Relaxed point defects in In2SbAs (P-4m2)

Each is one defect in a periodic cell, named by the atoms that it adds and removes. Nearby atoms may have rearranged, and its site needn't be the most stable one. Unless it was free, the lattice is the bulk crystal's, which may come from another functional.

One interstitial H atom (As12HIn24Sb12, charge +1), relaxed in HSE06:
49
Lattice="-4.4563 -8.9126 -6.3086 4.4563 -8.9126 6.3086 -8.9126 4.4563 6.3086" pbc="T T T"
H -3.027 -6.66 -3.964
As -6.826 -6.685 -3.094
In -2.251 -13.357 -1.715
In -6.687 -8.958 -1.673
In -6.698 -4.414 -1.678
In -2.195 -9.001 -1.606
In -2.203 -4.361 -1.601
Sb -8.904 -8.909 0.011
Sb -4.459 -8.902 -0.003
Sb -8.912 -4.459 0.012
Sb -4.469 -4.463 -0.001
In -0.587 -15.589 1.334
In -4.466 -11.139 1.655
In -0.03 -11.129 1.717
In -8.877 -6.689 1.68
In -4.446 -6.684 1.683
In -0.004 -6.683 1.687
In -8.74 -2.225 1.652
In -4.418 -2.229 1.663
In 0.009 -2.231 1.718
As -6.69 -11.136 3.129
As 2.215 -11.142 3.141
As -11.116 -6.678 3.138
As -2.258 -11.123 3.155
As -6.666 -6.694 3.165
As -2.226 -6.684 3.154
As 2.225 -6.683 3.151
As -6.595 -2.231 3.185
As -2.216 -2.247 3.156
As -10.791 -2.223 3.372
In -6.665 -13.328 4.614
In -6.653 -8.939 4.611
In -2.234 -8.899 4.628
In 2.193 -8.92 4.596
In -6.657 -4.471 4.633
In -2.224 -4.469 4.632
In -6.667 0.006 4.638
Sb -4.451 -8.905 6.32
Sb -0.008 -8.911 6.31
Sb -8.917 -8.838 6.263
Sb -8.867 -4.465 6.338
Sb -4.444 -4.455 6.316
Sb 0.003 -4.459 6.307
Sb -8.874 0.014 6.343
Sb -8.924 4.394 6.265
In -4.47 -6.674 7.984
In -0.105 -6.683 7.979
In -4.472 -2.227 7.978
As -2.277 -6.672 9.495

One interstitial H atom (As12HIn24Sb12, atomic moments summing to 0.5 μB), loosely relaxed in HSE06:
49
Lattice="-4.4563 -8.9126 -6.3086 4.4563 -8.9126 6.3086 -8.9126 4.4563 6.3086" pbc="T T T"
H -3.016 -6.662 -3.929
As -6.826 -6.686 -3.089
In -2.25 -13.353 -1.725
In -6.697 -8.958 -1.674
In -6.708 -4.414 -1.68
In -2.206 -8.988 -1.626
In -2.22 -4.371 -1.625
Sb -4.446 -13.376 0.003
Sb -8.912 -8.912 0.015
Sb -4.458 -8.903 0.001
Sb -8.917 -4.455 0.013
Sb -4.469 -4.461 0.001
Sb 0.019 -4.443 0.035
In -0.614 -15.589 1.323
In -8.743 -2.223 1.648
In -4.458 -11.14 1.656
In -0.021 -11.129 1.711
In -8.875 -6.686 1.679
In -4.44 -6.682 1.683
In 0.008 -6.68 1.686
In -4.411 -2.23 1.665
In 0.019 -2.231 1.714
As -6.682 -11.137 3.133
As -11.104 -6.671 3.141
As -2.244 -11.122 3.156
As -6.659 -6.691 3.166
As -2.213 -6.683 3.154
As -6.592 -2.229 3.183
As -2.202 -2.248 3.16
As -10.781 -2.223 3.367
In -6.683 -13.331 4.615
In -6.662 -8.937 4.61
In -2.23 -8.899 4.625
In 2.193 -8.923 4.584
In -6.672 -4.467 4.63
In -2.222 -4.469 4.632
In -6.687 0.003 4.638
Sb -4.446 -8.906 6.315
Sb 0.002 -8.911 6.314
Sb -8.919 -8.842 6.27
Sb -8.88 -4.461 6.34
Sb -4.446 -4.458 6.314
Sb -8.932 4.396 6.273
In -4.469 -6.679 7.983
In -0.104 -6.686 7.984
In -4.47 -2.231 7.981
As -6.687 -6.691 9.449
As -2.277 -6.675 9.5
As -6.674 -2.226 9.47

One interstitial H atom (As12HIn24Sb12, charge -1), loosely relaxed in HSE06:
49
Lattice="-4.4563 -8.9126 -6.3086 4.4563 -8.9126 6.3086 -8.9126 4.4563 6.3086" pbc="T T T"
In -4.391 -6.831 -4.551
H -4.168 -8.905 -3.195
As -6.663 -6.678 -3.151
In -2.613 -8.906 -1.987
In -2.159 -13.442 -1.699
In -6.606 -8.904 -1.681
In -6.651 -4.45 -1.679
In -2.175 -4.386 -1.695
Sb -0.219 -8.912 -0.16
Sb 0.021 -13.465 0.036
Sb -4.405 -13.352 -0.012
Sb -8.888 -4.462 0.003
Sb -4.412 -4.457 0
Sb 0.014 -4.386 0.023
Sb -4.46 -8.887 0.108
In 0.013 -11.114 1.545
In 0.017 -6.718 1.552
In -4.407 -11.146 1.707
In -8.841 -6.72 1.66
In -4.41 -6.652 1.74
In -8.836 -2.199 1.651
In -4.418 -2.226 1.677
In 0.068 -2.133 1.737
As -6.655 -11.15 3.146
As -2.16 -11.145 3.143
As -11.046 -6.795 3.131
As -2.151 -6.661 3.148
As -11.037 -2.114 3.125
As -6.652 -6.675 3.185
As -6.641 -2.226 3.159
As -2.192 -2.216 3.156
In 2.249 -8.918 4.542
In -6.654 -13.383 4.602
In -6.689 -8.923 4.635
In -2.175 -8.902 4.594
In -2.195 -4.443 4.627
In -6.691 0.007 4.631
In -6.764 -4.447 4.672
Sb -4.41 -8.902 6.265
Sb 0.053 -8.917 6.288
Sb -4.456 -4.454 6.276
Sb -4.423 -0.007 6.266
In -4.424 -6.68 7.957
In 0.041 -6.679 7.96
In -4.419 -2.227 7.956
As -6.683 -6.669 9.385
As -2.192 -6.693 9.43
As -6.677 -2.25 9.388
Sb -4.45 -4.475 12.541
